Relaxed surfaces of Ca3Lu2Ge3O12 (Ia-3d)

Miller indices refer to the conventional cell with roughly a = 12.7 Å. A slab's termination, or an adsorbate's site, needn't be the most stable one. Unless it was free, the lattice is the bulk crystal's, which may come from another functional.

A (100) slab (24 Ca, 24 Ge, 16 Lu and 96 O atoms), relaxed in r2SCAN with the first 68 atoms held:
160
Lattice="12.7197 0 0 0 12.7197 0 0 0 27.9597" pbc="T T F"
O 3.634 1.155 11.686
O 9.086 5.205 11.686
O 2.726 7.515 11.686
O 9.994 11.564 11.686
O 7.515 2.476 11.936
O 5.205 3.884 11.936
O 11.564 8.836 11.936
O 1.155 10.244 11.936
Ca 1.59 0 12.39
Ge 4.77 0 12.39
Ca 7.95 0 12.39
Ge 11.13 0 12.39
Lu 3.18 3.18 12.39
Lu 9.54 3.18 12.39
Ge 1.59 6.36 12.39
Ca 4.77 6.36 12.39
Ge 7.95 6.36 12.39
Ca 11.13 6.36 12.39
Lu 3.18 9.54 12.39
Lu 9.54 9.54 12.39
O 1.155 2.476 12.844
O 11.564 3.884 12.844
O 5.205 8.836 12.844
O 7.515 10.244 12.844
O 9.994 1.155 13.094
O 2.726 5.205 13.094
O 9.086 7.515 13.094
O 3.634 11.564 13.094
O 5.906 0.704 13.545
O 6.814 5.656 13.545
O 0.454 7.064 13.545
O 12.266 12.016 13.545
Ge 0 3.18 13.98
Ca 6.36 3.18 13.98
Ca 0 9.54 13.98
Ge 6.36 9.54 13.98
O 3.884 2.726 14.414
O 8.836 3.634 14.414
O 2.476 9.086 14.414
O 10.244 9.994 14.414
O 2.025 0.454 14.866
O 10.695 5.906 14.866
O 4.335 6.814 14.866
O 8.384 12.266 14.866
O 12.016 2.025 15.116
O 0.704 4.335 15.116
O 7.064 8.384 15.116
O 5.656 10.695 15.116
Lu 0 0 15.57
Lu 6.36 0 15.57
Ge 3.18 1.59 15.57
Ca 9.54 1.59 15.57
Ca 3.18 4.77 15.57
Ge 9.54 4.77 15.57
Lu 0 6.36 15.57
Lu 6.36 6.36 15.57
Ge 3.18 7.95 15.57
Ca 9.54 7.95 15.57
Ca 3.18 11.13 15.57
Ge 9.54 11.13 15.57
O 7.064 2.025 16.024
O 5.656 4.335 16.024
O 12.016 8.384 16.024
O 0.704 10.695 16.024
O 4.335 0.454 16.274
O 8.384 5.906 16.274
O 2.025 6.814 16.274
O 10.695 12.266 16.274
O 9.912 2.566 7.556
Ca 12.493 9.67 7.836
O 3.62 3.613 7.955
O 10.403 8.979 8.043
O 1.419 11.169 8.04
Ge 11.444 3.091 8.291
O 11.592 4.78 8.328
O 10.649 0.107 8.522
O 8.347 6.819 8.539
O 4.147 12.35 8.494
O 0.108 2.139 8.607
O 1.955 6.004 8.593
Ge 9.609 1.424 8.961
O 7.285 10.923 9.01
Ge 3.077 4.725 9.118
O 5.364 8.197 9.109
Ca 3.425 1.772 9.233
Ge 9.555 7.936 9.157
Ge 2.798 11.446 9.151
Lu 6.172 12.613 9.224
Lu -0.001 12.69 9.215
Lu 0.011 6.356 9.312
Lu 6.304 6.391 9.254
Ca 9.456 10.972 9.251
Ca 9.285 4.943 9.358
Ca 3.216 7.879 9.383
O 8.195 0.802 9.631
O 0.609 8.428 9.561
O 7.13 4.345 9.716
O 5.607 1.95 9.776
O 11.952 10.733 9.771
O 4.299 5.763 9.886
O 10.688 6.806 9.946
O 10.427 2.763 10.003
O 1.946 0.011 10.071
O 3.308 10.094 10.139
O 2.346 3.626 10.382
O 8.886 9.017 10.379
Ca 6.475 9.507 10.574
Ge 6.352 3.169 10.76
Ge 12.711 9.552 10.829
Ca 0.156 3.087 10.934
O 12.21 0.729 11.196
O 0.428 5.656 11.224
O 6.826 7.011 11.214
O 5.86 11.98 11.222
O 2.468 2.738 16.685
O 10.245 3.617 16.679
O 3.903 9.081 16.727
O 8.814 10 16.729
Ge 6.358 3.179 17.142
Ge 0 9.54 17.189
Ca 6.361 9.541 17.201
Ca 0.002 3.178 17.297
O 0.623 0.669 17.528
O 12.092 5.689 17.524
O 5.905 7.012 17.626
O 6.814 12.067 17.626
O 9.049 1.236 18.002
O 3.671 5.123 18.004
O 9.902 7.578 18.134
O 2.816 11.502 18.137
O 1.215 8.788 18.186
O 11.504 10.292 18.187
O 5.165 2.538 18.288
O 7.553 3.821 18.287
Lu 3.021 3.146 18.642
Lu 9.697 3.213 18.641
Ca 4.827 0.054 18.695
Ca 7.89 6.307 18.7
Lu 3.169 9.425 18.687
Lu 9.55 9.655 18.687
Ge 7.957 0.097 18.795
Ge 4.762 6.263 18.795
Ca 1.412 6.413 18.786
Ge 11.047 6.369 18.798
Ge 1.671 12.71 18.801
Ca 11.307 12.667 18.785
O 11.45 2.245 18.97
O 1.269 4.116 18.973
O 7.541 8.846 19.235
O 5.178 10.232 19.234
O 2.882 1.147 19.398
O 9.836 5.213 19.394
O 3.62 7.443 19.424
O 9.1 11.637 19.424
O 6.897 0.953 19.9
O 5.825 5.41 19.901
O 12.187 6.974 19.933
O 0.531 12.105 19.936
Ca 6.359 3.18 20.088
Ge 6.359 9.54 20.404

A (110) slab (24 Ca, 24 Ge, 16 Lu and 96 O atoms), relaxed in r2SCAN with the first 88 atoms held:
160
Lattice="11.0156 0 0 -3.6719 10.3856 0 0 0 33.2284" pbc="T T F"
O 6.844 0.471 11.94
O 6.008 9.915 11.94
Lu 1.836 2.596 12.117
Lu 7.344 2.596 12.117
Lu 0 7.789 12.117
Lu 5.508 7.789 12.117
O 7.844 4.722 12.294
O 5.008 5.663 12.294
O 0.811 0.841 12.936
O 1.025 9.544 12.936
O 3.674 1.853 13.051
O -1.838 8.532 13.051
Ge 10.098 0.649 13.241
O 9.181 2.159 13.228
Ca -0.918 4.544 13.241
Ca 2.754 5.842 13.241
O 3.67 8.226 13.228
Ge 2.754 9.737 13.241
O 1.336 3.812 13.87
O 0.5 6.573 13.87
O 6.319 2.765 14.047
O 6.532 7.621 14.047
Ca 2.754 0 14.366
Ge 4.59 2.596 14.366
Ca 6.426 5.193 14.366
Ge -2.754 7.789 14.366
O 4.172 4.283 14.685
O 8.679 6.103 14.685
O 9.702 0.066 14.861
O 3.149 10.319 14.861
Ca 8.262 1.947 15.49
Ge 0.918 3.246 15.49
O -0.811 3.606 15.504
O 2.647 6.78 15.504
Ge 0.918 7.14 15.49
Ca 4.59 8.438 15.49
O 4.195 1.485 15.68
O -2.359 8.901 15.68
O 1.313 1.551 15.795
O 0.523 8.835 15.795
O 7.342 4.013 16.437
O 5.509 6.373 16.437
Lu 0 0 16.614
Lu 5.508 0 16.614
Lu -1.836 5.193 16.614
Lu 3.672 5.193 16.614
O 1.834 4.013 16.791
O 0.002 6.373 16.791
O 6.821 1.551 17.433
O 6.031 8.835 17.433
O 9.702 1.485 17.548
O 3.149 8.901 17.548
Ca 2.754 1.947 17.738
Ge 6.426 3.246 17.738
O 4.696 3.606 17.725
O 8.155 6.78 17.725
Ge 6.426 7.14 17.738
Ca -0.918 8.438 17.738
O 4.195 0.066 18.367
O -2.359 10.319 18.367
O -1.336 4.283 18.544
O 3.172 6.103 18.544
Ca 8.262 0 18.863
Ge -0.918 2.596 18.863
Ca 0.918 5.193 18.863
Ge 2.754 7.789 18.863
O 0.811 2.765 19.182
O 1.025 7.621 19.182
O 6.844 3.812 19.359
O 6.008 6.573 19.359
Ge 4.59 0.649 19.987
O 3.674 2.159 20.001
Ca 4.59 4.544 19.987
Ca 8.262 5.842 19.987
O -1.838 8.226 20.001
Ge -2.754 9.737 19.987
O 9.181 1.853 20.178
O 3.67 8.532 20.178
O 6.319 0.841 20.292
O 6.532 9.544 20.292
O 2.336 4.722 20.935
O -0.5 5.663 20.935
Lu 1.836 2.596 21.111
Lu 7.344 2.596 21.111
Lu 0 7.789 21.111
Lu 5.508 7.789 21.111
O 1.336 0.471 21.288
O 0.5 9.915 21.288
Lu 2.803 9.776 7.563
O -0.659 7.655 7.68
O 2.659 0.134 7.946
O 4.596 9.036 7.902
O 2.13 2.962 8.056
O 6.863 1.182 8.327
O -1.253 3.685 8.271
Ge -1.338 8.883 8.633
Ca 7.392 3.28 8.723
O 2.042 6.531 8.702
Ca 6.11 7.49 8.743
Ge 1.855 1.437 8.799
Ca -0.756 5.819 8.811
O -3.058 8.803 8.914
O 0.101 1.2 9.198
Lu 2.462 4.58 9.306
O 4.59 5.105 9.331
O 7.827 5.462 9.357
O 2.17 9.288 9.528
Ge -0.717 2.737 9.605
Ge 2.642 7.635 9.947
Ca 4.552 10.377 9.926
O 4.369 7.884 10.302
O -0.646 8.958 10.333
O 2.516 1.364 10.443
O 8.764 2.276 10.381
O 0.473 3.621 10.602
Ca 4.622 0.505 10.833
O 5.733 3.06 10.79
Ge 4.792 4.526 10.973
Ge 8.17 5.903 11.011
O 7.303 7.404 11.136
Ca -2.781 9.591 11.099
O -1.101 6.073 11.216
O 3.071 4.199 11.352
O 1.865 6.974 11.367
O 8.578 4.199 21.877
O 7.373 6.974 21.861
O 4.407 6.073 22.013
O 1.795 7.404 22.093
Ca 2.727 9.591 22.129
Ge 2.662 5.903 22.217
Ge -0.716 4.526 22.255
Ca 10.129 0.505 22.396
O 0.225 3.06 22.438
O 5.981 3.621 22.627
O 8.024 1.364 22.786
O 3.256 2.276 22.848
O -1.139 7.884 22.926
O 4.862 8.958 22.896
Ge 8.15 7.635 23.281
Ca -0.956 10.377 23.302
Ge 4.79 2.737 23.624
O 7.678 9.288 23.7
Lu 7.97 4.58 23.923
O -0.918 5.105 23.897
O 2.319 5.462 23.871
O 5.609 1.2 24.03
O 2.45 8.803 24.314
Ge 7.363 1.437 24.429
Ca 4.752 5.819 24.418
Ca 1.884 3.28 24.505
O 7.55 6.531 24.526
Ca 0.602 7.49 24.486
Ge 4.17 8.883 24.596
O 1.355 1.182 24.901
O 4.255 3.685 24.958
O 7.637 2.962 25.173
O 8.167 0.134 25.282
O -0.912 9.036 25.327
O 4.849 7.655 25.548
Lu -2.704 9.776 25.665

A (100) slab (24 Ca, 24 Ge, 16 Lu and 96 O atoms), relaxed in r2SCAN with the first 64 atoms held:
160
Lattice="12.7197 0 0 0 12.7197 0 0 0 27.5251" pbc="T T F"
O 3.634 1.155 11.686
O 9.086 5.205 11.686
O 2.726 7.515 11.686
O 9.994 11.564 11.686
O 7.515 2.476 11.936
O 5.205 3.884 11.936
O 11.564 8.836 11.936
O 1.155 10.244 11.936
Ca 1.59 0 12.39
Ge 4.77 0 12.39
Ca 7.95 0 12.39
Ge 11.13 0 12.39
Lu 3.18 3.18 12.39
Lu 9.54 3.18 12.39
Ge 1.59 6.36 12.39
Ca 4.77 6.36 12.39
Ge 7.95 6.36 12.39
Ca 11.13 6.36 12.39
Lu 3.18 9.54 12.39
Lu 9.54 9.54 12.39
O 1.155 2.476 12.844
O 11.564 3.884 12.844
O 5.205 8.836 12.844
O 7.515 10.244 12.844
O 9.994 1.155 13.094
O 2.726 5.205 13.094
O 9.086 7.515 13.094
O 3.634 11.564 13.094
O 5.906 0.704 13.545
O 6.814 5.656 13.545
O 0.454 7.064 13.545
O 12.266 12.016 13.545
Ge 0 3.18 13.98
Ca 6.36 3.18 13.98
Ca 0 9.54 13.98
Ge 6.36 9.54 13.98
O 3.884 2.726 14.414
O 8.836 3.634 14.414
O 2.476 9.086 14.414
O 10.244 9.994 14.414
O 2.025 0.454 14.866
O 10.695 5.906 14.866
O 4.335 6.814 14.866
O 8.384 12.266 14.866
O 12.016 2.025 15.116
O 0.704 4.335 15.116
O 7.064 8.384 15.116
O 5.656 10.695 15.116
Lu 0 0 15.57
Lu 6.36 0 15.57
Ge 3.18 1.59 15.57
Ca 9.54 1.59 15.57
Ca 3.18 4.77 15.57
Ge 9.54 4.77 15.57
Lu 0 6.36 15.57
Lu 6.36 6.36 15.57
Ge 3.18 7.95 15.57
Ca 9.54 7.95 15.57
Ca 3.18 11.13 15.57
Ge 9.54 11.13 15.57
O 7.064 2.025 16.024
O 5.656 4.335 16.024
O 12.016 8.384 16.024
O 0.704 10.695 16.024
Ge 0 3.18 7.538
Ge 6.36 9.54 7.538
Ca 6.36 3.18 7.857
Ca 0 9.54 7.857
O 8.551 2.59 7.976
O 4.169 3.77 7.976
O 10.529 8.95 7.976
O 2.191 10.129 7.976
O 10.643 0.417 8.471
O 2.077 5.943 8.471
O 8.437 6.777 8.471
O 4.283 12.303 8.471
O 0.732 2.031 8.707
O 11.987 4.329 8.707
O 5.627 8.39 8.707
O 7.092 10.689 8.707
Ge 9.416 1.555 9.092
Ge 3.304 4.805 9.092
Ge 9.663 7.914 9.092
Ge 3.056 11.165 9.092
Lu 12.611 0.133 9.312
Ca 3.241 1.64 9.317
Ca 9.479 4.72 9.317
Lu 0.108 6.227 9.312
Lu 6.468 6.493 9.312
Ca 3.119 8 9.317
Ca 9.6 11.079 9.317
Lu 6.251 12.587 9.312
O 5.727 1.977 9.651
O 6.993 4.382 9.651
O 0.633 8.337 9.651
O 12.087 10.742 9.651
O 8.31 0.351 9.792
O 4.41 6.009 9.792
O 10.77 6.711 9.792
O 1.95 12.369 9.792
O 10.138 2.687 10.259
O 2.582 3.673 10.259
O 8.942 9.047 10.259
O 3.778 10.033 10.259
Ge 6.36 3.18 10.841
Ge 0 9.54 10.841
Ca 0 3.18 10.888
Ca 6.36 9.54 10.888
O 12.238 0.763 11.21
O 0.481 5.597 11.21
O 6.841 7.123 11.21
O 5.879 11.957 11.21
O 4.333 0.416 16.157
O 8.387 5.944 16.157
O 2.027 6.776 16.157
O 10.693 12.304 16.157
O 2.517 2.74 16.7
O 10.203 3.62 16.7
O 3.843 9.099 16.7
O 8.877 9.98 16.7
Ge 6.36 3.18 17.197
Ge 0 9.54 17.197
Ca 0 3.18 17.424
Ca 6.36 9.54 17.424
O 0.533 0.728 17.509
O 12.187 5.632 17.509
O 5.827 7.088 17.509
O 6.893 11.991 17.509
O 9.013 1.222 17.958
O 3.707 5.138 17.958
O 10.067 7.582 17.958
O 2.653 11.498 17.958
O 5.168 2.381 18.169
O 7.552 3.979 18.169
O 1.192 8.741 18.169
O 11.528 10.339 18.169
Ge 1.63 0.016 18.734
Lu 3.203 3.14 18.692
Lu 9.516 3.22 18.692
Ge 11.09 6.343 18.734
Ge 4.73 6.376 18.734
Lu 3.157 9.5 18.692
Lu 9.563 9.58 18.692
Ge 7.99 12.703 18.734
Ca 4.919 0.039 18.829
Ca 7.801 6.321 18.829
Ca 1.441 6.399 18.829
Ca 11.279 12.681 18.829
O 11.325 2.271 19.004
O 1.395 4.089 19.004
O 7.755 8.631 19.004
O 4.965 10.449 19.004
O 2.858 1.119 19.32
O 9.862 5.241 19.32
O 3.502 7.478 19.32
O 9.218 11.601 19.32
O 6.889 0.648 19.878
O 5.831 5.712 19.878
O 12.191 7.008 19.878
O 0.529 12.072 19.878

A (211) slab (24 Ca, 24 Ge, 16 Lu and 96 O atoms), relaxed in r2SCAN with the first 64 atoms held:
160
Lattice="11.0156 0 0 0 17.9884 0 0 0 25.4254" pbc="T T F"
Ge 0.918 1.124 10.783
Ge 6.426 7.87 10.783
Ca 0.918 10.118 10.783
Ca 6.426 16.864 10.783
O 9.68 9.171 10.962
O 4.172 17.812 10.962
Ca 8.262 2.249 11.432
O 1.313 2.744 11.366
Lu 0 4.497 11.432
Lu 5.508 4.497 11.432
O 6.821 6.25 11.366
Ca 2.754 6.746 11.432
Ca 8.262 11.243 11.432
Lu 0 13.491 11.432
Lu 5.508 13.491 11.432
Ca 2.754 15.74 11.432
O 4.195 2.744 11.499
O 9.702 6.25 11.499
O 6.844 9.171 11.903
O 1.336 17.812 11.903
Ge 4.59 1.124 12.082
Ge 10.098 7.87 12.082
Ca 4.59 10.118 12.082
Ca 10.098 16.864 12.082
O 6.319 0.819 12.274
O 0.811 8.175 12.274
O 10.515 11.562 12.342
O 5.008 15.421 12.342
O 7.345 13.315 12.613
O 1.838 13.668 12.613
O 2.336 10.747 12.813
O 7.844 16.236 12.813
O 9.702 3.563 12.917
O 4.195 5.431 12.917
O 6.821 3.678 12.983
O 1.313 5.316 12.983
O 4.483 12.381 13.019
O 9.991 14.602 13.019
O 9.181 0.934 13.286
O 3.674 8.06 13.286
Ca 2.754 3.373 13.38
Ca 8.262 5.621 13.38
Ge 2.754 12.367 13.38
Ge 8.262 14.616 13.38
O 3.674 1.11 13.592
O 9.181 7.884 13.592
O 8.368 10.924 13.861
O 2.861 16.059 13.861
Lu 1.836 0 14.029
Lu 7.344 0 14.029
Ge 10.098 2.249 14.029
Ge 4.59 6.746 14.029
Lu 1.836 8.994 14.029
Lu 7.344 8.994 14.029
Ge 10.098 11.243 14.029
Ge 4.59 15.74 14.029
O 0.811 1.929 14.197
O 6.319 7.065 14.197
O 5.506 10.105 14.466
O 11.014 16.878 14.466
Ge 6.426 3.373 14.678
Ge 0.918 5.621 14.678
Ca 6.426 12.367 14.678
Ca 0.918 14.616 14.678
O 9.442 1.843 7.691
O 3.935 7.152 7.691
O 3.193 12.677 7.869
O 8.701 14.306 7.869
O 0.917 3.584 7.983
O 6.424 5.41 7.983
O 6.083 12.804 7.975
O 0.575 14.179 7.975
O 5.58 9.979 8.216
O 0.072 17.004 8.216
Ca 10.231 12.432 8.297
Ca 4.724 14.551 8.297
Ge 10.424 3.007 8.405
Ge 4.916 5.988 8.405
O 4.695 1.97 8.504
O 10.203 7.024 8.504
O 10.88 10.237 8.641
O 5.372 16.746 8.641
Lu 3.84 9.103 8.728
Lu 9.348 17.879 8.728
Lu 9.209 9.153 8.845
Ge 6.412 11.363 8.845
Ge 0.904 15.619 8.845
Lu 3.701 17.83 8.845
O 8.147 10.973 8.957
O 2.639 16.009 8.957
Ge 6.255 2.081 9.136
Ge 0.747 6.914 9.136
O 1.938 1.123 9.379
Ca 2.712 3.269 9.374
Ca 8.22 5.725 9.374
O 7.446 7.871 9.379
O 7.36 0.854 9.541
O 1.853 8.14 9.541
Ge 2.774 12.367 9.506
Ge 8.281 14.616 9.506
O 9.679 3.835 9.77
O 4.171 5.159 9.77
O 6.809 3.449 10.021
O 1.301 5.545 10.021
O 1.098 12.33 10.038
O 6.605 14.652 10.038
O 3.204 10.685 10.058
O 8.711 16.298 10.058
O 9.172 13.32 10.363
O 3.664 13.663 10.363
O 10.194 0.911 10.49
O 4.686 8.083 10.49
O 6.056 11.545 10.62
O 0.548 15.438 10.62
O 0.016 9.974 14.84
O 5.524 17.009 14.84
O 4.693 3.437 14.988
O 10.2 5.557 14.988
O 10.582 12.622 15.054
O 2.416 12.686 15.114
O 7.924 14.297 15.114
O 5.074 14.361 15.054
O 6.748 1.733 15.314
O 1.24 7.262 15.314
O 9.541 2.681 15.572
O 1.724 4.406 15.642
O 7.231 4.589 15.642
O 4.033 6.313 15.572
Ca 4.418 1.224 15.848
Ca 9.926 7.77 15.848
O 2.81 9.729 15.917
O 8.318 17.254 15.917
Ge 4.595 10.057 16.009
Ge 10.103 16.925 16.009
O 8.25 9.363 16.133
O 2.742 17.62 16.133
Ca 1.068 11.25 16.353
Ca 6.576 15.733 16.353
Lu 9.332 13.402 16.509
Lu 3.824 13.581 16.509
O 4.707 11.701 16.628
O 10.215 15.281 16.628
Lu 3.658 4.362 16.674
Lu 9.166 4.632 16.674
O 7.565 12.167 16.786
O 2.057 14.815 16.786
Ca 0.818 2.319 16.875
Ca 6.326 6.675 16.875
O 10.647 0.253 16.993
O 5.139 8.741 16.993
O 3.076 2.418 17.141
O 8.584 6.576 17.141
Ca 8.76 1.464 17.208
Ca 3.252 7.53 17.208
Ge 8.409 10.678 17.252
Ge 2.901 16.305 17.252
O 10.036 11.412 17.482
O 4.528 15.57 17.482
O 9.869 3.182 18.012
O 4.361 5.812 18.012
